Relaxed structures from a DFT study of interstitial C in Ge (Fd-3m); at the measured lattice

They can include metastable forms, forms that only their symmetry keeps from distorting, and reference structures, such as a clean host or a free molecule. Many lattices were held, and may come from another functional. Learned potentials proposed many of the starting structures, and made any amorphous part.

A supercell with the defect (1 C and 216 Ge atoms), relaxed in r2SCAN:
217
Lattice="-16.9712 0.0001 0 -0.0001 16.9732 0 0 0 -16.9735" pbc="T T T"
Ge -10.613 0.701 -16.262
Ge -13.437 3.539 -16.265
Ge -7.77 3.517 -16.267
Ge -2.129 3.601 -16.317
Ge -10.598 6.349 -16.271
Ge -16.256 6.38 -16.288
Ge -4.964 6.368 -16.275
Ge -13.416 9.18 -16.286
Ge -7.782 9.202 -16.268
Ge -2.125 9.179 -16.281
Ge -16.24 11.941 -16.337
Ge -10.599 12.033 -16.274
Ge -4.946 12.025 -16.261
Ge -7.762 14.858 -16.26
Ge -16.282 0.711 -16.249
Ge -4.856 0.692 -16.18
Ge -13.459 14.864 -16.243
Ge -2.098 14.858 -16.229
Ge -12.035 2.111 -14.851
Ge -0.691 2.233 -14.925
Ge -9.189 4.931 -14.856
Ge -14.831 4.993 -14.87
Ge -3.543 4.969 -14.861
Ge -11.997 7.781 -14.862
Ge -6.38 7.774 -14.859
Ge -0.706 7.775 -14.866
Ge -14.833 10.575 -14.869
Ge -9.183 10.625 -14.855
Ge -3.549 10.578 -14.865
Ge -0.721 13.29 -14.947
Ge -12.016 13.441 -14.861
Ge -9.185 16.269 -14.852
Ge -6.344 2.118 -14.846
Ge -6.339 13.454 -14.843
Ge -14.891 16.268 -14.812
Ge -3.371 16.308 -14.69
Ge -16.129 14.535 -13.576
Ge -16.239 3.584 -13.462
Ge -13.367 11.943 -13.462
Ge -13.454 0.711 -13.419
Ge -7.765 0.702 -13.435
Ge -10.609 3.52 -13.438
Ge -4.978 3.577 -13.437
Ge -13.414 6.38 -13.445
Ge -7.793 6.357 -13.441
Ge -2.124 6.369 -13.441
Ge -16.257 9.175 -13.444
Ge -10.576 9.181 -13.443
Ge -4.964 9.176 -13.44
Ge -7.767 12.035 -13.435
Ge -2.131 11.966 -13.442
Ge -10.606 14.852 -13.441
Ge -4.911 14.861 -13.42
Ge -1.969 0.97 -13.309
C -0.446 0.404 -12.282
Ge -0.672 15.559 -12.059
Ge -9.189 2.11 -12.025
Ge -14.777 2.232 -12.038
Ge -3.583 2.212 -11.988
Ge -11.983 4.983 -12.034
Ge -6.38 4.97 -12.02
Ge -0.705 4.962 -12.025
Ge -14.835 7.775 -12.024
Ge -9.178 7.776 -12.026
Ge -3.545 7.773 -12.025
Ge -11.979 10.569 -12.02
Ge -6.39 10.581 -12.028
Ge -0.706 10.574 -12.024
Ge -14.758 13.292 -12.01
Ge -3.599 13.33 -12.033
Ge -9.19 13.444 -12.024
Ge -12.029 16.261 -12.031
Ge -6.35 16.263 -12.018
Ge -16.394 0.971 -10.757
Ge -10.619 0.703 -10.612
Ge -4.946 0.717 -10.613
Ge -7.776 3.524 -10.609
Ge -13.384 3.601 -10.601
Ge -2.155 3.602 -10.575
Ge -16.26 6.369 -10.607
Ge -10.584 6.371 -10.607
Ge -4.973 6.383 -10.6
Ge -13.421 9.179 -10.605
Ge -7.801 9.193 -10.601
Ge -2.128 9.176 -10.602
Ge -16.259 11.967 -10.599
Ge -10.617 12.036 -10.611
Ge -4.999 11.964 -10.589
Ge -13.475 14.858 -10.632
Ge -7.779 14.857 -10.606
Ge -2.233 14.638 -10.496
Ge -15.012 16.309 -9.358
Ge -12.032 2.124 -9.204
Ge -6.36 2.117 -9.185
Ge -9.194 4.933 -9.193
Ge -14.84 4.969 -9.186
Ge -3.56 4.999 -9.17
Ge -12.007 7.772 -9.189
Ge -6.385 7.787 -9.186
Ge -0.706 7.773 -9.185
Ge -14.837 10.579 -9.181
Ge -9.202 10.625 -9.192
Ge -3.546 10.584 -9.184
Ge -6.37 13.437 -9.192
Ge -12.045 13.454 -9.206
Ge -9.199 16.27 -9.196
Ge -3.527 16.278 -9.202
Ge -0.742 2.213 -9.146
Ge -0.697 13.329 -9.129
Ge -13.522 0.692 -7.872
Ge -7.783 0.703 -7.774
Ge -2.118 0.718 -7.783
Ge -10.613 3.519 -7.775
Ge -4.956 3.543 -7.774
Ge -16.264 3.577 -7.751
Ge -13.427 6.368 -7.766
Ge -7.789 6.354 -7.775
Ge -2.13 6.383 -7.756
Ge -16.261 9.176 -7.766
Ge -10.607 9.2 -7.777
Ge -4.966 9.187 -7.764
Ge -13.441 12.025 -7.784
Ge -7.789 12.032 -7.771
Ge -16.282 14.861 -7.818
Ge -10.624 14.856 -7.787
Ge -4.942 14.851 -7.787
Ge -2.141 11.963 -7.73
Ge -14.856 2.118 -6.385
Ge -9.196 2.115 -6.359
Ge -3.546 2.117 -6.368
Ge -12.018 4.941 -6.363
Ge -6.375 4.945 -6.355
Ge -9.196 7.779 -6.365
Ge -12.022 10.616 -6.368
Ge -6.372 10.619 -6.358
Ge -3.538 13.437 -6.359
Ge -14.859 13.454 -6.39
Ge -9.204 13.45 -6.365
Ge -12.067 16.281 -6.417
Ge -6.363 16.26 -6.367
Ge -0.712 16.263 -6.379
Ge -0.71 4.97 -6.349
Ge -14.843 7.774 -6.35
Ge -3.544 7.787 -6.345
Ge -0.702 10.58 -6.339
Ge -16.267 0.702 -4.964
Ge -10.629 0.697 -4.968
Ge -13.435 3.517 -4.959
Ge -2.121 3.524 -4.954
Ge -10.61 6.361 -4.95
Ge -16.266 12.035 -4.962
Ge -10.607 12.025 -4.952
Ge -13.442 14.858 -4.967
Ge -2.125 14.856 -4.95
Ge -4.956 0.703 -4.946
Ge -7.788 3.528 -4.941
Ge -16.26 6.358 -4.936
Ge -4.955 6.354 -4.94
Ge -13.434 9.202 -4.948
Ge -7.781 9.19 -4.948
Ge -2.129 9.193 -4.928
Ge -4.96 12.032 -4.94
Ge -7.784 14.855 -4.946
Ge -0.704 7.775 -3.551
Ge -12.023 2.111 -3.539
Ge -6.37 2.115 -3.532
Ge -0.705 2.11 -3.54
Ge -14.845 4.931 -3.54
Ge -3.537 4.933 -3.535
Ge -9.195 4.951 -3.534
Ge -12.021 7.78 -3.54
Ge -6.364 7.779 -3.533
Ge -14.847 10.625 -3.546
Ge -9.191 10.611 -3.539
Ge -3.538 10.625 -3.527
Ge -12.018 13.449 -3.549
Ge -0.706 13.444 -3.54
Ge -6.365 13.451 -3.525
Ge -14.85 16.269 -3.544
Ge -9.195 16.271 -3.534
Ge -3.535 16.27 -3.531
Ge -16.258 9.18 -2.154
Ge -13.439 0.701 -2.116
Ge -7.761 0.697 -2.099
Ge -2.118 0.703 -2.111
Ge -16.263 3.52 -2.12
Ge -10.602 3.52 -2.126
Ge -4.954 3.519 -2.116
Ge -13.431 6.35 -2.13
Ge -7.779 6.361 -2.119
Ge -2.124 6.371 -2.144
Ge -10.604 9.191 -2.125
Ge -4.953 9.2 -2.122
Ge -13.427 12.033 -2.131
Ge -7.778 12.025 -2.122
Ge -2.119 12.036 -2.112
Ge -16.26 14.851 -2.124
Ge -10.61 14.855 -2.119
Ge -4.943 14.856 -2.105
Ge -0.711 10.568 -0.752
Ge -14.85 2.111 -0.694
Ge -9.19 2.11 -0.705
Ge -3.526 2.124 -0.697
Ge -12.013 4.939 -0.716
Ge -6.366 4.941 -0.711
Ge -0.696 4.983 -0.745
Ge -14.839 7.781 -0.732
Ge -9.189 7.779 -0.708
Ge -3.541 7.772 -0.721
Ge -12.011 10.617 -0.717
Ge -6.362 10.616 -0.707
Ge -14.84 13.44 -0.713
Ge -9.18 13.449 -0.71
Ge -3.524 13.453 -0.684
Ge -12.03 16.257 -0.698
Ge -6.313 16.28 -0.661
Ge -0.699 16.261 -0.701
